Relaxed structures from a DFT study of EtOH adsorbed on Si(111), with one Cl on each top Si atom

They can include metastable forms and reference structures, such as a clean host or a free molecule. Learned potentials proposed many of the starting structures, and made any amorphous part.

A slab (C2Cl9H15OSi54), relaxed in r2SCAN+rVV10 with the first 27 atoms held:
81
Lattice="11.531 0 0 -5.7655 9.9862 0 0 0 32" pbc="T T F"
H 1.921 1.11 5
H 5.765 1.11 5
H 9.609 1.11 5
H 0 4.439 5
H 3.843 4.439 5
H 7.687 4.439 5
H -1.922 7.767 5
H 1.921 7.767 5
H 5.765 7.767 5
Si 1.922 1.11 6.495
Si 5.766 1.11 6.495
Si 9.609 1.11 6.495
Si 0 4.438 6.495
Si 3.844 4.438 6.495
Si 7.687 4.438 6.495
Si -1.922 7.767 6.495
Si 1.922 7.767 6.495
Si 5.766 7.767 6.495
Si 0 0 7.28
Si 3.844 0 7.28
Si 7.687 0 7.28
Si -1.922 3.329 7.28
Si 1.922 3.329 7.28
Si 5.766 3.329 7.28
Si -3.844 6.657 7.28
Si 0 6.657 7.28
Si 3.844 6.657 7.28
Si 0 0 9.629
Si 3.844 -0.001 9.628
Si 7.688 -0.001 9.628
Si -1.92 3.328 9.629
Si 1.922 3.328 9.629
Si 5.766 3.329 9.628
Si -3.843 6.658 9.629
Si -0.001 6.655 9.627
Si 3.844 6.658 9.628
Si 0.001 2.218 10.417
Si 3.845 2.218 10.414
Si 7.689 2.218 10.413
Si -1.922 5.547 10.415
Si 1.922 5.547 10.413
Si 5.766 5.548 10.414
Si -3.843 8.877 10.417
Si 0.001 8.874 10.411
Si 3.845 8.876 10.416
Si 0.002 2.219 12.774
Si 3.842 2.222 12.769
Si 7.69 2.22 12.768
Si -1.921 5.547 12.77
Si 1.92 5.548 12.767
Si 5.766 5.55 12.768
Si -3.843 8.878 12.773
Si 0 8.872 12.765
Si 3.844 8.877 12.772
Si 1.925 1.11 13.547
Si 5.767 1.106 13.523
Si 9.61 1.109 13.543
Si 0.001 4.438 13.544
Si 3.844 4.442 13.536
Si 7.687 4.438 13.538
Si -1.922 7.766 13.541
Si 1.923 7.766 13.541
Si 5.767 7.767 13.543
Cl 1.94 1.117 15.608
Cl 5.792 1.07 15.594
Cl 9.606 1.113 15.605
Cl 0.002 4.438 15.603
Cl 3.832 4.439 15.596
Cl 7.683 4.434 15.601
Cl -1.919 7.764 15.602
Cl 1.924 7.762 15.601
Cl 5.767 7.761 15.604
H 4.574 2.445 17.44
H 7.093 2.352 17.889
H 5.673 4.415 17.985
O 4.392 2.808 18.313
C 5.515 3.594 18.699
C 6.783 2.776 18.848
H 7.602 3.4 19.213
H 6.629 1.957 19.552
H 5.237 4.043 19.654

A slab (C2Cl9H15OSi54), relaxed in r2SCAN+rVV10 with the first 27 atoms held:
81
Lattice="11.531 0 0 -5.7655 9.9862 0 0 0 32" pbc="T T F"
H 1.921 1.11 5
H 5.765 1.11 5
H 9.609 1.11 5
H 0 4.439 5
H 3.843 4.439 5
H 7.687 4.439 5
H -1.922 7.767 5
H 1.921 7.767 5
H 5.765 7.767 5
Si 1.922 1.11 6.495
Si 5.766 1.11 6.495
Si 9.609 1.11 6.495
Si 0 4.438 6.495
Si 3.844 4.438 6.495
Si 7.687 4.438 6.495
Si -1.922 7.767 6.495
Si 1.922 7.767 6.495
Si 5.766 7.767 6.495
Si 0 0 7.28
Si 3.844 0 7.28
Si 7.687 0 7.28
Si -1.922 3.329 7.28
Si 1.922 3.329 7.28
Si 5.766 3.329 7.28
Si -3.844 6.657 7.28
Si 0 6.657 7.28
Si 3.844 6.657 7.28
Si 0.001 0.001 9.628
Si 3.845 -0.001 9.628
Si 7.688 0.001 9.629
Si -1.921 3.329 9.629
Si 1.922 3.329 9.629
Si 5.767 3.329 9.629
Si -3.843 6.657 9.629
Si 0 6.657 9.629
Si 3.845 6.658 9.629
Si 0.001 2.219 10.417
Si 3.845 2.218 10.414
Si 7.689 2.219 10.416
Si -1.92 5.547 10.417
Si 1.923 5.548 10.415
Si 5.767 5.548 10.415
Si -3.842 8.877 10.415
Si 0.001 8.877 10.415
Si 3.846 8.877 10.414
Si 0 2.219 12.773
Si 3.845 2.217 12.768
Si 7.689 2.219 12.772
Si -1.921 5.548 12.773
Si 5.769 5.549 12.772
Si 1.921 5.55 12.77
Si -3.841 8.877 12.771
Si -0.001 8.878 12.769
Si 3.844 8.878 12.768
Si 1.923 1.11 13.543
Si 5.768 1.109 13.542
Si 9.611 1.109 13.545
Si 0.002 4.438 13.543
Si 3.845 4.437 13.531
Si 7.69 4.437 13.544
Si -1.92 7.767 13.543
Si 1.922 7.77 13.538
Si 5.767 7.769 13.539
Cl 1.925 1.109 15.604
Cl 5.769 1.106 15.603
Cl 9.613 1.103 15.605
Cl 0.01 4.442 15.606
Cl 3.845 4.412 15.601
Cl 7.686 4.44 15.605
Cl -1.915 7.766 15.604
Cl 1.943 7.775 15.598
Cl 5.78 7.778 15.604
H 4.016 6.542 17.242
H 1.964 5.761 17.879
O 3.744 6.81 18.126
C 2.785 5.868 18.601
H 3.248 4.879 18.725
H 1.785 7.345 19.797
C 2.261 6.372 19.923
H 1.528 5.676 20.334
H 3.077 6.48 20.639

A slab (C2Cl9H15OSi54), relaxed in r2SCAN+rVV10 with the first 27 atoms held:
81
Lattice="11.531 0 0 -5.7655 9.9862 0 0 0 32" pbc="T T F"
H 1.921 1.11 5
H 5.765 1.11 5
H 9.609 1.11 5
H 0 4.439 5
H 3.843 4.439 5
H 7.687 4.439 5
H -1.922 7.767 5
H 1.921 7.767 5
H 5.765 7.767 5
Si 1.922 1.11 6.495
Si 5.766 1.11 6.495
Si 9.609 1.11 6.495
Si 0 4.438 6.495
Si 3.844 4.438 6.495
Si 7.687 4.438 6.495
Si -1.922 7.767 6.495
Si 1.922 7.767 6.495
Si 5.766 7.767 6.495
Si 0 0 7.28
Si 3.844 0 7.28
Si 7.687 0 7.28
Si -1.922 3.329 7.28
Si 1.922 3.329 7.28
Si 5.766 3.329 7.28
Si -3.844 6.657 7.28
Si 0 6.657 7.28
Si 3.844 6.657 7.28
Si 0 0 9.629
Si 3.845 0 9.628
Si 7.687 0 9.629
Si -1.922 3.328 9.629
Si 1.922 3.328 9.629
Si 5.766 3.329 9.629
Si -3.842 6.658 9.628
Si 0 6.657 9.629
Si 3.844 6.657 9.629
Si 0.001 2.219 10.416
Si 3.845 2.218 10.414
Si 7.688 2.219 10.416
Si -1.921 5.547 10.416
Si 1.922 5.547 10.415
Si 5.767 5.549 10.415
Si -3.842 8.877 10.413
Si 0.001 8.876 10.417
Si 3.844 8.877 10.414
Si 0 2.219 12.771
Si 3.844 2.218 12.768
Si 7.687 2.218 12.772
Si -1.922 5.547 12.772
Si 1.921 5.546 12.77
Si 5.763 5.544 12.77
Si -3.84 8.878 12.767
Si 0 8.877 12.774
Si 3.841 8.878 12.769
Si 1.923 1.11 13.542
Si 5.765 1.109 13.546
Si 9.61 1.11 13.543
Si 0.001 4.437 13.543
Si 3.841 4.435 13.541
Si 7.687 4.437 13.541
Si -1.921 7.765 13.543
Si 1.923 7.765 13.541
Si 5.768 7.768 13.527
Cl 1.927 1.111 15.603
Cl 5.766 1.113 15.605
Cl 9.609 1.109 15.604
Cl 0.005 4.438 15.605
Cl 3.867 4.43 15.6
Cl 7.689 4.429 15.606
Cl -1.927 7.762 15.605
Cl 1.928 7.761 15.604
Cl 5.77 7.797 15.597
H 5.944 5.732 17.296
H 3.863 6.566 17.745
O 5.574 5.449 18.139
C 4.601 6.408 18.543
H 5.08 7.376 18.748
H 3.429 4.934 19.575
C 3.923 5.883 19.785
H 3.176 6.593 20.142
H 4.654 5.721 20.578

A slab (C2Cl9H15OSi54), relaxed in r2SCAN+rVV10 with the first 27 atoms held:
81
Lattice="11.531 0 0 -5.7655 9.9862 0 0 0 32" pbc="T T F"
H 1.921 1.11 5
H 5.765 1.11 5
H 9.609 1.11 5
H 0 4.439 5
H 3.843 4.439 5
H 7.687 4.439 5
H -1.922 7.767 5
H 1.921 7.767 5
H 5.765 7.767 5
Si 1.922 1.11 6.495
Si 5.766 1.11 6.495
Si 9.609 1.11 6.495
Si 0 4.438 6.495
Si 3.844 4.438 6.495
Si 7.687 4.438 6.495
Si -1.922 7.767 6.495
Si 1.922 7.767 6.495
Si 5.766 7.767 6.495
Si 0 0 7.28
Si 3.844 0 7.28
Si 7.687 0 7.28
Si -1.922 3.329 7.28
Si 1.922 3.329 7.28
Si 5.766 3.329 7.28
Si -3.844 6.657 7.28
Si 0 6.657 7.28
Si 3.844 6.657 7.28
Si 0 0.001 9.629
Si 3.843 0 9.628
Si 7.688 0.001 9.629
Si -1.922 3.329 9.629
Si 1.921 3.33 9.628
Si 5.765 3.33 9.628
Si -3.844 6.658 9.629
Si 0 6.657 9.628
Si 3.843 6.658 9.629
Si 0.001 2.22 10.415
Si 3.843 2.22 10.413
Si 7.687 2.22 10.415
Si -1.921 5.548 10.415
Si 1.923 5.549 10.418
Si 5.766 5.549 10.415
Si -3.843 8.877 10.415
Si 0.001 8.876 10.413
Si 3.844 8.877 10.415
Si 0.001 2.22 12.769
Si 3.841 2.221 12.768
Si 7.691 2.22 12.771
Si -1.92 5.548 12.77
Si 1.922 5.548 12.774
Si 5.766 5.549 12.77
Si -3.843 8.877 12.771
Si 0 8.874 12.768
Si 3.845 8.877 12.77
Si 1.922 1.109 13.541
Si 5.765 1.11 13.528
Si 9.613 1.109 13.541
Si 0.001 4.438 13.545
Si 3.845 4.439 13.542
Si 7.689 4.44 13.539
Si -1.921 7.767 13.542
Si 1.924 7.769 13.542
Si 5.767 7.767 13.542
Cl 1.921 1.11 15.602
Cl 5.744 1.094 15.597
Cl 9.606 1.13 15.601
Cl -0.003 4.436 15.605
Cl 3.852 4.434 15.604
Cl 7.694 4.452 15.603
Cl -1.919 7.766 15.603
Cl 1.923 7.779 15.605
Cl 5.764 7.769 15.603
H 7.476 2.316 17.246
H 7.814 0.141 17.893
O 7.84 2.208 18.13
C 7.484 0.911 18.603
H 6.393 0.825 18.701
H 9.233 0.781 19.843
C 8.149 0.711 19.943
H 2.134 9.716 20.351
H 7.82 1.475 20.648
